Relaxed surfaces of Ta4O5 (Cmmm)

Miller indices refer to the conventional cell with roughly a = 4.2 Å, b = 12.8 Å, c = 4.2 Å. A slab's termination, or an adsorbate's site, needn't be the most stable one. Unless it was free, the lattice is the bulk crystal's, which may come from another functional.

A (010) slab (10 O and 8 Ta atoms), relaxed in r2SCAN:
18
Lattice="4.1066 0 0 0 4.2091 0 0 0 25.5391" pbc="T T F"
O 0 0 7.51
O 2.053 2.105 7.473
Ta 0 2.105 7.625
Ta 0 0 9.573
O 2.053 0 9.61
Ta 2.053 2.105 9.569
Ta 0 2.105 11.599
O 2.053 2.105 11.649
O 0 0 11.737
O 0 2.105 13.802
Ta 0 0 13.94
O 2.053 0 13.89
O 2.053 2.105 15.929
Ta 2.053 0 15.97
Ta 0 2.105 15.966
Ta 0 0 17.914
O 0 2.105 18.029
O 2.053 0 18.066

A (311) slab (40 O and 32 Ta atoms), relaxed in r2SCAN with the first 27 atoms held:
72
Lattice="7.8567 0 0 0.2897 10.5942 0 0 0 25.2565" pbc="T T F"
Ta 6.783 1.621 10.751
Ta 3 6.918 10.751
O 5.104 0.422 10.967
O 1.268 5.681 10.973
Ta 7.328 4.398 11.204
O 1.927 8.54 11.411
Ta 4.093 2.087 11.619
O 2.296 0.804 11.85
O 6.316 6.063 11.856
Ta 4.637 4.864 12.072
Ta 0.853 10.161 12.072
O 2.958 3.664 12.287
O 6.978 8.924 12.294
Ta 5.181 7.64 12.524
O 7.347 1.188 12.732
Ta 1.946 5.329 12.94
O 0.149 4.046 13.17
O 4.17 9.306 13.177
Ta 6.274 2.809 13.392
Ta 2.49 8.106 13.392
O 4.542 1.572 13.614
O 0.811 6.907 13.608
Ta 2.745 0.288 13.845
O 5.201 4.43 14.052
Ta 7.656 8.572 14.26
O 1.734 1.954 14.497
O 5.86 7.289 14.491
O 4.457 7.308 7.473
O 0.747 9.496 7.45
O 1.143 1.602 7.781
Ta 2.46 3.003 8.014
O 1.569 4.657 8.061
Ta 7.298 0.423 8.174
Ta 3.327 5.918 8.226
O 5.86 9.911 8.33
O 6.244 2.098 8.725
Ta 4.244 8.731 8.735
O 6.848 4.898 9.223
Ta 0.711 6.151 9.158
Ta 1.365 8.958 9.177
O 3.065 10.235 9.169
Ta 5.258 3.674 9.399
O 3.444 2.428 9.617
O 7.521 7.782 9.573
Ta 1.583 1.17 9.865
O 4.09 5.32 10.023
Ta 6.576 9.476 10.267
O 0.611 2.828 10.606
O 4.763 8.188 10.572
Ta 0.066 0.748 14.725
Ta 4.096 6.025 14.791
O 2.345 4.777 14.949
O 6.522 10.147 14.857
Ta 0.57 3.484 15.233
O 3.064 7.684 15.434
Ta 5.257 1.207 15.617
O 3.682 10.562 15.877
Ta 5.717 4.023 15.992
O 7.441 5.179 15.975
Ta 1.904 9.275 16.043
O 0.266 8.082 16.234
O 4.096 2.703 16.338
Ta 6.38 6.82 16.325
O 0.626 0.287 16.733
Ta 3.057 4.349 16.809
O 1.296 3.115 17.138
Ta 7.521 1.88 17.263
Ta 3.772 7.156 17.278
O 5.554 8.38 17.391
Ta 4.701 10.057 17.488
O 5.766 0.866 17.742
O 2.782 5.728 18.124

A (110) slab (15 O and 12 Ta atoms), relaxed in r2SCAN with the first 9 atoms held:
27
Lattice="4.1066 0 0 0 6.698 0 0 0 26.2142" pbc="T T F"
O 2.053 3.406 11.446
Ta 0 3.478 11.47
Ta 2.053 5.376 12.098
Ta 0 0.575 12.726
O 2.053 0.647 12.75
O 0 2.683 13.423
Ta 0 4.714 14.096
O 2.053 4.714 14.096
O 0 0.048 14.768
O 2.053 4.798 7.158
Ta 0 4.66 7.597
Ta 2.053 6.623 8.139
O 2.053 1.946 8.515
Ta 0 1.865 8.647
O 0 3.978 9.441
Ta 0 6.078 10.036
O 2.053 6.048 10.084
O 0 1.399 10.719
O 2.053 2.065 15.348
Ta 0 2.093 15.45
Ta 2.053 3.979 16.143
O 2.053 5.983 16.754
Ta 0 5.974 16.934
O 0 1.274 17.349
Ta 0 3.233 17.927
O 2.053 3.229 18.058
O 0 5.148 18.589

A (113) slab (40 O and 32 Ta atoms), relaxed in r2SCAN with the first 27 atoms held:
72
Lattice="6.698 0 0 2.7305 12.6716 0 0 0 25.0339" pbc="T T F"
Ta 2.156 6.966 10.702
O 6.037 1.225 10.905
Ta 5.95 8.155 11.109
O 3.406 2.498 11.342
O 8.058 8.814 11.335
Ta 5.376 3.115 11.553
Ta 3.392 9.451 11.553
O 7.345 3.732 11.764
O 5.424 10.087 11.771
Ta 7.531 10.747 11.997
O 4.714 5.005 12.2
Ta 4.628 11.935 12.404
O 2.083 6.278 12.637
O 6.736 12.595 12.63
Ta 6.037 0.559 12.848
Ta 4.053 6.895 12.848
O 1.37 1.195 13.066
O 6.023 7.512 13.059
Ta 3.478 1.855 13.292
O 3.392 8.785 13.495
Ta 7.273 3.043 13.699
O 2.683 3.703 13.925
O 7.459 10.058 13.932
Ta 4.714 4.339 14.143
Ta 2.731 10.675 14.143
O 6.746 4.976 14.361
O 4.7 11.292 14.354
O 8.572 11.13 6.799
O 3.757 3.732 7.447
O 5.484 11.848 7.607
Ta 5.377 4.74 7.664
Ta 3.556 11.044 7.736
O 7.266 4.972 7.85
Ta 7.598 12.11 8.138
O 4.751 6.474 8.236
O 4.01 1.299 8.693
Ta 1.954 0.621 8.75
Ta 4.201 8.32 8.794
O 2.374 7.659 8.938
Ta 6.07 1.823 8.996
O 1.415 2.571 9.058
O 6 8.757 9.248
Ta 3.564 3.227 9.37
O 3.504 10.167 9.558
Ta 7.241 4.351 9.743
O 2.683 5.025 9.993
O 7.44 11.384 10.011
Ta 4.749 5.632 10.225
Ta 2.706 11.993 10.195
O 6.78 6.287 10.492
O 4.714 12.64 10.54
Ta 2.166 5.656 14.6
O 8.627 12.512 14.768
Ta 5.878 6.813 15.007
O 3.458 1.213 15.155
O 7.992 7.445 15.259
Ta 5.454 1.908 15.496
Ta 3.364 8.121 15.635
O 0.742 2.14 15.746
O 5.358 8.776 15.738
Ta 7.441 9.354 15.69
O 4.782 3.647 16.157
Ta 4.639 10.951 16.305
O 2.318 4.963 16.374
Ta 8.689 11.609 16.655
Ta 3.506 0.296 16.804
Ta 4.115 5.542 16.846
O 5.935 6.151 16.838
O 6.679 10.833 16.96
Ta 1.121 0.843 17.268
O 3.444 7.31 17.373
O 3.357 11.7 18.024

A (001) slab (15 O and 12 Ta atoms), relaxed in r2SCAN with the first 9 atoms held:
27
Lattice="4.2091 0 0 -2.1045 6.3588 0 0 0 25.1666" pbc="T T F"
Ta 0 0 11.557
O 2.105 0 11.557
O 0 2.075 11.557
O 2.105 4.284 11.557
Ta 2.105 0 13.61
Ta 0 1.999 13.61
O 2.105 2.14 13.61
O 0 4.219 13.61
Ta 2.105 4.36 13.61
Ta 0 0 7.347
O 2.105 0 7.36
O 0 1.91 7.573
O 2.105 4.448 7.573
Ta 2.105 0 9.425
Ta 0 1.981 9.498
O 2.105 2.161 9.528
O 0 4.197 9.528
Ta 2.105 4.378 9.498
Ta 0 0 15.748
O 2.105 0 15.699
O 0 2.098 15.708
O 2.105 4.261 15.708
Ta 0 1.975 17.648
Ta 2.105 4.383 17.648
Ta 2.105 0 17.733
O 2.105 2.163 18.101
O 0 4.196 18.101

A (331) slab (45 O and 36 Ta atoms), relaxed in r2SCAN with the first 32 atoms held:
81
Lattice="6.698 0 0 -1.3225 12.9517 0 0 0 26.3152" pbc="T T F"
O 0.647 11.2 11.244
O 4.005 0.409 11.251
O 6.037 2.57 11.257
O 1.37 4.73 11.263
O 3.406 6.891 11.27
Ta 6.037 0.616 11.891
Ta 3.478 4.945 11.927
Ta 5.376 7.092 11.891
Ta 0.575 9.239 11.854
O 1.37 0.824 12.53
O 3.406 2.985 12.537
O 0.647 7.293 12.511
O 2.683 9.454 12.518
O 4.714 11.615 12.524
Ta 0.575 5.333 13.121
Ta 3.478 1.039 13.194
Ta 5.376 3.186 13.158
Ta 4.714 9.662 13.158
O 0.647 3.387 13.778
O 2.683 5.548 13.785
O 4.714 7.709 13.791
O 0.048 9.869 13.797
O 2.083 12.03 13.804
Ta 0.575 1.427 14.388
Ta 4.714 5.756 14.425
Ta 4.053 12.231 14.425
Ta 2.156 10.085 14.461
O -0.675 12.433 15.045
O 2.683 1.642 15.052
O 4.714 3.802 15.058
O 0.048 5.963 15.064
O 2.083 8.124 15.071
O 5.287 4.9 7.09
O 0.701 1.245 7.502
O 4.215 12.084 7.606
Ta 0.031 5.651 8.153
Ta -0.562 12.357 8.18
Ta 4.573 3.583 8.289
Ta 2.221 7.774 8.465
O 4.714 1.697 8.586
O 4.111 8.296 8.624
O 2.125 5.958 8.71
O -0.58 10.356 8.7
O 1.413 12.522 8.802
Ta 0.068 1.896 9.179
Ta 3.448 12.631 9.208
Ta -0.674 8.495 9.314
Ta 1.911 4.04 9.404
O -0.654 6.466 9.917
O 1.976 2.141 9.967
O 4.018 4.297 10.048
O 1.378 8.677 9.995
O 3.407 10.767 10.001
Ta 1.923 0.178 10.579
Ta 6.066 4.498 10.595
Ta 5.415 11 10.592
Ta 3.496 8.856 10.664
Ta 4.683 1.836 15.746
Ta 4.028 8.289 15.736
Ta -0.764 10.462 15.657
Ta 2.095 6.209 15.784
O 0.051 2.082 16.276
O 1.35 10.618 16.337
O 2.083 4.244 16.359
O -0.696 8.531 16.377
O 3.356 12.836 16.386
Ta 4.064 4.445 16.868
Ta 2.157 2.346 16.963
Ta 3.391 10.856 16.971
Ta 5.897 6.658 17.206
O 1.931 0.418 17.647
O 1.279 6.749 17.592
O 3.282 8.97 17.605
O 5.297 10.997 17.706
O 5.941 4.669 17.83
Ta 0.474 11.545 17.844
Ta 6.096 2.739 18.033
Ta 3.264 7.096 18.106
Ta 4.034 0.671 18.189
O 5.099 7.144 18.862
O 5.457 1.414 19.273

A (201) slab (30 O and 24 Ta atoms), relaxed in r2SCAN with the first 18 atoms held:
54
Lattice="7.8567 0 0 -2.4362 7.4694 0 0 0 25.201" pbc="T T F"
Ta 2.745 0.38 11.196
Ta -0.49 2.727 11.196
O 5.57 4.031 11.196
Ta 3.838 5.288 11.196
O 2.106 6.545 11.196
Ta 0.054 0.075 12.132
O 6.231 1.293 12.132
O 2.764 3.809 12.132
O -0.703 6.325 12.132
O 3.423 1.074 13.069
Ta 1.691 2.33 13.069
O -0.041 3.587 13.069
Ta 6.019 4.891 13.069
Ta 2.784 7.239 13.069
O 0.618 0.852 14.005
O 5.008 3.368 14.005
Ta 3.328 4.586 14.005
O 1.649 5.805 14.005
O 4.4 2.619 7.247
O 1.126 4.995 7.247
Ta 2.698 3.718 7.528
Ta 5.757 1.301 7.786
Ta -0.548 5.876 7.786
O 1.631 2.247 8.324
O 6.028 4.666 8.344
O 2.567 7.178 8.344
Ta 4.382 6.038 8.36
Ta 0.593 0.817 9.283
O 6.742 2.099 9.285
Ta 4.824 3.307 9.333
Ta 1.648 5.612 9.333
O -0.095 7.061 9.285
Ta 2.191 3.019 10.213
O 4.913 6.77 10.221
O 3.871 1.811 10.32
O 0.521 4.242 10.32
O 5.659 0.695 14.876
O -1.094 5.595 14.876
Ta 3.857 1.975 14.952
Ta 0.681 4.28 14.952
Ta 4.991 6.877 15.006
O 3.891 5.362 15.896
O 2.929 0.428 15.954
Ta 1.198 1.65 16.039
O -0.501 2.917 15.954
Ta 6.191 1.481 16.629
Ta -0.512 6.345 16.629
O 4.548 2.711 16.81
O 1.167 5.164 16.81
Ta 2.795 3.852 16.871
Ta 4.559 6.283 17.606
O 1.769 2.438 17.7
O 6.096 0.398 18.228
O -1.512 5.919 18.228

A (311) slab (40 O and 32 Ta atoms), relaxed in r2SCAN with the first 27 atoms held:
72
Lattice="7.8567 0 0 0.2897 10.5942 0 0 0 25.2335" pbc="T T F"
Ta 5.181 7.64 10.766
O 7.347 1.188 10.973
Ta 1.946 5.329 11.181
O 0.149 4.046 11.411
O 4.17 9.306 11.418
Ta 6.274 2.809 11.634
Ta 2.49 8.106 11.634
O 0.811 6.907 11.849
O 4.542 1.572 11.856
Ta 2.745 0.288 12.086
O 5.201 4.43 12.294
Ta 7.656 8.572 12.501
O 1.734 1.954 12.739
O 5.86 7.289 12.732
Ta 0.054 0.754 12.954
Ta 4.127 6.051 12.954
O 2.395 4.814 13.176
O 6.521 10.149 13.17
Ta 0.599 3.531 13.407
O 3.054 7.673 13.614
Ta 5.22 1.22 13.822
O 7.444 5.196 14.059
O 3.713 10.531 14.052
Ta 5.764 3.997 14.275
Ta 1.981 9.294 14.275
O 4.085 2.797 14.49
O 0.249 8.057 14.497
O 2.178 10.492 6.835
O 7.362 8.656 7.179
O 6.644 4.678 7.442
Ta 1.297 9.054 7.745
Ta 4.957 3.721 7.788
O 3.319 2.433 7.896
Ta 1.62 1.233 8.224
O 3.987 5.31 8.317
O 0.538 2.857 8.595
Ta 6.408 9.426 8.667
O 4.733 8.172 8.816
Ta 3.025 6.878 9.035
O 5.035 0.444 9.097
Ta 6.766 1.625 9.073
Ta 7.336 4.503 9.21
O 1.283 5.643 9.291
O 1.931 8.513 9.627
Ta 4.062 2.119 9.816
O 2.29 0.842 10.09
O 6.333 6.08 10.053
Ta 0.838 10.149 10.222
Ta 4.659 4.849 10.308
O 2.976 3.65 10.587
O 6.935 8.95 10.558
Ta 6.288 6.73 14.759
O 0.759 0.409 14.933
Ta 3.076 4.515 15.173
O 5.246 8.376 15.304
O 1.238 3.215 15.404
Ta 7.376 1.958 15.658
O 5.81 0.566 15.78
O 1.88 6.062 15.851
Ta 3.571 7.238 15.89
Ta 4.276 9.96 15.94
O 6.325 3.509 16.299
Ta 0.681 7.747 16.442
O 3.117 1.021 16.748
O 6.97 6.37 16.692
Ta 5.296 5.231 16.84
Ta 1.605 10.306 16.877
Ta 2.268 2.651 16.982
O 3.579 4.036 17.244
Ta 6.913 10.054 17.282
O 4.262 6.719 17.594
O 0.461 8.898 18.075

A (153) slab (45 O and 36 Ta atoms), relaxed in r2SCAN with the first 30 atoms held:
81
Lattice="7.8567 0 0 -2.3278 12.0724 0 0 0 26.1206" pbc="T T F"
Ta -0.49 4.627 11.074
O 2.764 6.036 11.322
Ta 6.019 7.445 11.57
O 6.688 2.736 11.718
O 1.649 8.748 11.688
Ta 2.201 4.093 11.901
Ta 4.965 10.129 11.901
O 5.57 5.45 12.085
O 0.425 11.51 12.115
Ta 6.239 0.741 12.233
O 1.637 2.15 12.481
Ta 4.892 3.559 12.729
O 0.521 4.862 12.847
O 3.233 10.923 12.877
Ta 1.073 0.207 13.06
Ta 3.838 6.243 13.06
O 4.442 1.564 13.244
O -0.703 7.624 13.274
Ta 2.784 8.927 13.391
O -1.818 10.336 13.64
Ta 1.436 11.745 13.888
O 7.251 0.976 14.006
O 2.106 7.036 14.035
Ta 2.71 2.357 14.219
Ta 5.475 8.393 14.219
O 6.027 3.738 14.433
O 0.987 9.75 14.403
Ta 1.656 5.041 14.55
O 4.911 6.45 14.799
Ta 0.309 7.859 15.047
O 3.541 8.407 7.161
O 1.575 3.089 7.681
Ta 3.863 6.851 8.263
Ta -0.14 3.51 8.49
O 3.319 4.975 8.55
Ta 2.706 9.545 8.479
O -1.763 11.18 8.713
O 7.255 1.689 8.982
O 0.858 10.367 9.077
Ta 3.944 0.277 9.153
Ta 2.809 3.127 9.173
O 6.326 4.485 9.339
Ta 4.466 11.874 9.506
Ta 1.691 5.888 9.643
O 2.182 1.202 9.785
O 5.055 7.176 9.766
Ta 0.702 8.524 10.043
O 3.875 9.922 10.092
Ta -0.726 11.325 10.368
O -0.073 6.661 10.488
O 5.035 0.558 10.595
Ta 0.507 1.976 10.738
Ta 3.334 7.978 10.671
O 3.897 3.316 10.945
O -1.179 9.318 10.881
O 3.773 9.185 15.141
O 1.006 3.164 15.226
Ta 4.353 4.55 15.414
Ta -0.668 10.556 15.376
O 2.633 11.967 15.525
O -0.095 5.817 15.607
Ta 0.559 1.156 15.752
O 3.791 2.577 16.037
Ta 6.977 3.951 16.069
O 2.6 5.31 16.332
O 5.461 11.296 16.274
Ta 3.174 0.55 16.653
Ta 6.098 6.571 16.694
O 1.446 8.071 16.692
Ta 6.051 0.156 16.963
O 6.801 2.127 17.03
Ta 4.778 9.395 16.955
O 0.414 10.75 17.155
O 1.578 1.339 17.419
Ta 4.951 2.97 17.623
O 4.321 7.518 17.564
Ta -0.053 8.778 17.62
Ta 3.721 5.674 17.853
O -0.716 7.026 18.228
O -1.799 9.549 18.285
O 4.099 4.127 18.925
